Relaxed structures: Cmcm TaB(010) on P-3m1 Sc2C(01-11)

4 cells of TaB(010) on 2 of Sc2C(01-11), with [100] along [2-1-10]; the film is strained by +1.5% and +0.6% in the plane and −0.3% along its normal. The learned potential PET-MAD placed the film on the substrate, for up to three pairs of terminations. DFT then relaxed up to 6 Å on each side of the interface, with the rest of the substrate held and the rest of the film rigid, and the same atoms of each slab alone.

The interface (24 B, 10 C, 20 Sc and 24 Ta atoms), relaxed in r2SCAN+rVV10:
78
Lattice="3.3222 0 0 0 12.6719 0 0 0 38.4" pbc="T T F"
Sc 3.319 0.495 7.522
Sc 1.658 6.831 7.522
C 3.317 5.435 7.796
C 1.655 11.771 7.796
Sc 1.658 3.886 7.982
Sc 3.319 10.222 7.982
Sc 0.002 5.516 10.025
Sc 1.663 11.851 10.025
C 1.66 3.956 10.226
C 3.321 10.292 10.226
Sc 3.321 2.425 10.489
Sc 1.66 8.761 10.489
Sc 1.661 4.149 12.475
Sc 0 10.485 12.475
C 0 2.613 12.769
C 1.661 8.949 12.769
Sc 1.661 1.078 13.063
Sc 0 7.413 13.063
Sc 3.073 2.729 15.072
Sc 1.91 9.065 15.072
C 1.308 1.205 15.293
C 0.353 7.54 15.293
Sc 2.078 6.008 15.516
Sc 2.904 12.344 15.516
Sc 1.019 1.191 17.719
C 2.346 5.947 17.731
Sc 0.639 7.527 17.719
C 2.635 12.283 17.731
Sc 0.747 4.375 17.864
Sc 0.912 10.71 17.863
Ta 2.441 5.956 19.818
Ta 2.54 12.292 19.818
Ta 2.499 2.779 19.897
Ta 2.482 9.115 19.896
B 0.855 1.183 20.588
B 0.815 4.38 20.569
B 0.803 7.519 20.588
B 0.844 10.716 20.569
B 0.834 2.776 21.627
B 0.809 5.948 21.637
B 0.825 9.112 21.627
B 0.85 12.284 21.637
Ta 2.504 1.195 22.368
Ta 2.482 4.364 22.361
Ta 2.477 7.531 22.368
Ta 2.499 10.7 22.361
Ta 0.83 2.779 24.18
Ta 0.827 5.947 24.19
Ta 0.829 9.115 24.18
Ta 0.832 12.283 24.19
B 2.49 1.195 24.908
B 2.49 4.363 24.908
B 2.49 7.531 24.908
B 2.49 10.699 24.908
B 2.491 2.779 25.957
B 2.491 5.947 25.957
B 2.491 9.115 25.957
B 2.491 12.283 25.957
Ta 0.83 1.196 26.672
Ta 0.83 4.364 26.672
Ta 0.83 7.532 26.672
Ta 0.83 10.7 26.672
Ta 2.493 2.778 28.479
Ta 2.493 5.946 28.479
Ta 2.493 9.114 28.479
Ta 2.493 12.282 28.479
B 0.83 1.196 29.224
B 0.83 4.364 29.224
B 0.83 7.532 29.224
B 0.83 10.7 29.224
B 0.83 2.779 30.22
B 0.83 5.947 30.22
B 0.83 9.115 30.22
B 0.83 12.283 30.22
Ta 2.491 1.193 30.944
Ta 2.491 4.361 30.944
Ta 2.491 7.529 30.944
Ta 2.491 10.697 30.944

The slab of P-3m1 Sc2C(01-11) alone (10 C and 20 Sc atoms), relaxed in r2SCAN+rVV10:
30
Lattice="3.3222 0 0 0 12.6719 0 0 0 24" pbc="T T F"
Sc 3.319 0.495 6.743
Sc 1.658 6.831 6.743
C 3.317 5.435 7.018
C 1.655 11.771 7.018
Sc 1.658 3.886 7.204
Sc 3.319 10.222 7.204
Sc 0.002 5.516 9.246
Sc 1.663 11.851 9.246
C 1.66 3.956 9.448
C 3.321 10.292 9.448
Sc 3.321 2.425 9.71
Sc 1.66 8.761 9.71
Sc 1.661 4.149 11.697
Sc 0 10.485 11.697
C 0 2.613 11.991
C 1.661 8.949 11.991
Sc 1.661 1.078 12.284
Sc 0 7.413 12.284
Sc 3.321 2.792 14.275
Sc 1.661 9.127 14.275
C 1.659 1.25 14.544
C 3.322 7.586 14.544
Sc 1.66 6.052 14.74
Sc 3.32 12.388 14.739
Sc 1.658 1.354 16.792
Sc 3.321 7.69 16.792
C 1.658 6.119 16.961
C 3.318 12.455 16.96
Sc 3.319 4.712 17.218
Sc 1.656 11.047 17.217

The strained slab of Cmcm TaB(010) alone (24 B and 24 Ta atoms), relaxed in r2SCAN+rVV10:
48
Lattice="3.3222 0 0 0 12.6719 0 0 0 25.6" pbc="T T F"
Ta 2.49 2.759 7.256
Ta 2.49 5.928 7.256
Ta 2.49 9.096 7.255
Ta 2.49 12.263 7.256
B 0.829 1.175 7.976
B 0.829 4.343 7.975
B 0.829 7.512 7.976
B 0.829 10.679 7.976
B 0.829 2.76 8.97
B 0.829 5.928 8.97
B 0.829 9.096 8.969
B 0.829 12.263 8.969
Ta 2.49 1.176 9.722
Ta 2.49 4.344 9.722
Ta 2.489 7.512 9.723
Ta 2.49 10.68 9.723
Ta 0.829 2.76 11.561
Ta 0.829 5.928 11.561
Ta 0.829 9.096 11.561
Ta 0.829 12.264 11.561
B 2.49 1.176 12.278
B 2.49 4.344 12.278
B 2.49 7.512 12.278
B 2.49 10.68 12.278
B 2.49 2.76 13.328
B 2.49 5.928 13.328
B 2.49 9.096 13.328
B 2.49 12.264 13.328
Ta 0.829 1.177 14.043
Ta 0.829 4.344 14.043
Ta 0.829 7.512 14.043
Ta 0.829 10.68 14.043
Ta 2.492 2.759 15.849
Ta 2.492 5.927 15.849
Ta 2.492 9.095 15.849
Ta 2.492 12.262 15.849
B 0.83 1.177 16.595
B 0.83 4.345 16.595
B 0.83 7.513 16.595
B 0.83 10.681 16.595
B 0.83 2.76 17.591
B 0.83 5.928 17.591
B 0.83 9.096 17.591
B 0.83 12.264 17.591
Ta 2.491 1.174 18.314
Ta 2.491 4.342 18.314
Ta 2.491 7.51 18.314
Ta 2.491 10.678 18.314

The interface (24 B, 10 C, 20 Sc and 24 Ta atoms), relaxed in r2SCAN+rVV10:
78
Lattice="3.3222 0 0 0 12.6719 0 0 0 38.4" pbc="T T F"
Sc 3.319 0.495 7.371
Sc 1.658 6.831 7.371
C 3.317 5.435 7.645
C 1.655 11.771 7.645
Sc 1.658 3.886 7.831
Sc 3.319 10.222 7.831
Sc 0.002 5.516 9.874
Sc 1.663 11.851 9.874
C 1.66 3.956 10.075
C 3.321 10.292 10.075
Sc 3.321 2.425 10.338
Sc 1.66 8.761 10.338
Sc 1.661 4.149 12.324
Sc 0 10.485 12.324
C 0 2.613 12.618
C 1.661 8.949 12.618
Sc 1.661 1.078 12.912
Sc 0 7.413 12.912
Sc 3.315 2.82 14.89
Sc 1.66 9.09 14.913
C 1.649 1.3 15.132
Sc 1.65 6.03 15.23
C 3.316 7.527 15.23
Sc 3.306 12.456 15.408
Sc 1.638 1.428 17.501
Sc 3.299 7.705 17.514
C 3.294 12.511 17.607
Sc 3.294 4.687 17.692
Sc 1.629 10.917 17.673
C 1.632 6.236 18.649
B 1.631 7.744 19.481
B 1.631 4.779 19.557
B 1.631 1.504 19.848
Ta 3.292 12.572 19.781
B 1.63 10.968 19.909
Ta 3.291 3.057 20.147
Ta 3.291 9.427 20.178
Ta 3.292 6.266 20.266
Ta 1.629 4.661 22.041
Ta 1.629 7.848 22.044
Ta 1.628 1.489 22.084
Ta 1.628 11.017 22.105
B 3.289 3.075 22.731
B 3.289 9.432 22.737
B 3.29 6.254 22.761
B 3.289 12.593 22.831
B 3.289 4.664 23.83
B 3.289 7.839 23.831
B 3.289 1.492 23.855
B 3.289 11.018 23.867
Ta 1.628 3.082 24.566
Ta 1.628 6.253 24.561
Ta 1.628 9.422 24.57
Ta 1.628 12.593 24.603
Ta 3.289 1.501 26.371
Ta 3.289 4.668 26.371
Ta 3.289 7.837 26.371
Ta 3.289 11.004 26.371
B 1.627 3.084 27.081
B 1.627 6.252 27.081
B 1.627 9.42 27.081
B 1.627 12.588 27.081
B 1.628 1.5 28.168
B 1.628 4.668 28.168
B 1.628 7.836 28.168
B 1.628 11.003 28.168
Ta 3.29 3.083 28.833
Ta 3.29 6.251 28.833
Ta 3.29 9.419 28.833
Ta 3.29 12.587 28.833
Ta 1.629 1.499 30.74
Ta 1.629 4.667 30.74
Ta 1.629 7.835 30.74
Ta 1.629 11.003 30.74
B 3.29 3.083 31.106
B 3.29 6.251 31.106
B 3.29 9.419 31.106
B 3.29 12.587 31.106

The strained slab of Cmcm TaB(010) alone (24 B and 24 Ta atoms), relaxed in r2SCAN+rVV10:
48
Lattice="3.3222 0 0 0 12.6719 0 0 0 25.6" pbc="T T F"
B 1.603 1.508 7.09
B 1.603 4.676 7.09
B 1.603 7.844 7.09
B 1.603 11.012 7.09
Ta 3.264 3.092 7.518
Ta 3.264 6.26 7.518
Ta 3.264 9.428 7.518
Ta 3.264 12.596 7.518
Ta 1.602 1.508 9.425
Ta 1.602 4.676 9.425
Ta 1.602 7.844 9.425
Ta 1.602 11.012 9.425
B 3.263 3.092 10.072
B 3.263 6.26 10.072
B 3.263 9.428 10.072
B 3.263 12.596 10.072
B 3.263 1.509 11.194
B 3.263 4.677 11.194
B 3.263 7.845 11.194
B 3.263 11.012 11.194
Ta 1.602 3.093 11.911
Ta 1.602 6.261 11.911
Ta 1.602 9.428 11.911
Ta 1.602 12.596 11.911
Ta 3.263 1.509 13.704
Ta 3.263 4.677 13.704
Ta 3.263 7.845 13.704
Ta 3.263 11.012 13.704
B 1.602 3.092 14.414
B 1.602 6.26 14.414
B 1.602 9.428 14.414
B 1.602 12.596 14.414
B 1.603 1.508 15.501
B 1.603 4.676 15.501
B 1.603 7.844 15.501
B 1.603 11.011 15.501
Ta 3.264 3.091 16.166
Ta 3.264 6.259 16.166
Ta 3.264 9.427 16.166
Ta 3.264 12.595 16.166
Ta 1.603 1.507 18.073
Ta 1.603 4.675 18.073
Ta 1.603 7.843 18.073
Ta 1.603 11.011 18.073
B 3.265 3.091 18.439
B 3.265 6.259 18.439
B 3.265 9.427 18.439
B 3.265 12.595 18.439
